Relaxed surfaces of TaNb3O6 (R-3)

Miller indices refer to the conventional cell with roughly a = 8.0 Å, c = 14.4 Å. A slab's termination, or an adsorbate's site, needn't be the most stable one. Unless it was free, the lattice is the bulk crystal's, which may come from another functional.

A (10-11) slab (12 Nb, 24 O and 4 Ta atoms), relaxed in r2SCAN:
40
Lattice="6.7229 0 0 -1.8751 6.4562 0 0 0 26.5638" pbc="T T F"
O 3.79 2.003 7.541
O 3.997 6.176 7.906
Nb 5.577 1.824 8.302
O -1.003 3.87 8.654
O 0.924 1.523 8.764
Ta -1.058 5.913 8.869
O 0.9 6.062 9.059
Nb 3.063 1.676 9.287
Nb 2.857 5.977 9.773
O 2.915 3.669 9.981
Nb 4.97 3.319 10.506
O 4.89 5.471 10.613
Nb 0.01 1.186 10.834
O 0.187 3.33 11.287
O 2.144 1.525 11.403
O 2.108 5.486 11.717
Nb 4.12 1.081 11.93
Ta 1.969 3.562 11.859
O 4.01 3.161 12.373
O 6.056 0.857 12.826
O 1.765 3.367 13.738
O 3.811 1.063 14.191
Nb 3.701 3.143 14.634
Ta 5.852 0.662 14.705
O 3.838 5.194 14.847
O 5.677 2.699 15.16
O 0.911 0.894 15.276
Nb 1.088 3.038 15.73
O 1.056 5.209 15.951
Nb 2.85 0.905 16.057
O 4.906 0.555 16.583
Nb 3.089 4.703 16.791
Nb 4.758 2.548 17.277
O 5.046 4.618 17.505
Ta 0.281 4.767 17.695
O 0.174 2.701 17.799
O 2.101 0.354 17.91
Nb 2.244 2.4 18.262
O 1.948 4.504 18.657
O 4.031 2.22 19.022
